Relaxed surfaces of SrWO4 (I41/a)

Miller indices refer to the conventional cell with roughly a = 5.4 Å, c = 11.9 Å. A slab's termination, or an adsorbate's site, needn't be the most stable one. Unless it was free, the lattice is the bulk crystal's, which may come from another functional.

A (001) slab (24 O, 6 Sr and 6 W atoms), relaxed in r2SCAN+rVV10 with the first 16 atoms held:
36
Lattice="5.4039 0 0 0 5.4039 0 0 0 32.1712" pbc="T T F"
O 1.269 0.777 12.632
O 4.134 4.627 12.632
O 4.134 1.925 13.619
O 1.269 3.479 13.619
Sr 2.702 0 14.606
W 0 2.702 14.606
O 0.777 1.432 15.592
O 4.627 3.971 15.592
O 3.479 1.432 16.579
O 1.925 3.971 16.579
Sr 0 0 17.565
W 2.702 2.702 17.565
O 1.432 1.925 18.552
O 3.971 3.479 18.552
O 3.971 0.777 19.539
O 1.432 4.627 19.539
O 3.872 0.845 7.775
O 1.532 4.559 7.775
Sr 0 2.702 8.723
W 2.702 0 8.787
O 1.826 1.29 9.706
O 3.578 4.114 9.706
O 4.593 1.264 10.669
O 0.811 4.14 10.669
W 0 0 11.643
Sr 2.702 2.702 11.654
W 2.702 0 20.529
Sr 0 2.702 20.517
O 1.891 1.264 21.503
O 3.513 4.14 21.503
O 4.528 1.29 22.465
O 0.876 4.114 22.465
W 0 0 23.384
Sr 2.702 2.702 23.448
O 1.17 0.845 24.396
O 4.234 4.559 24.396
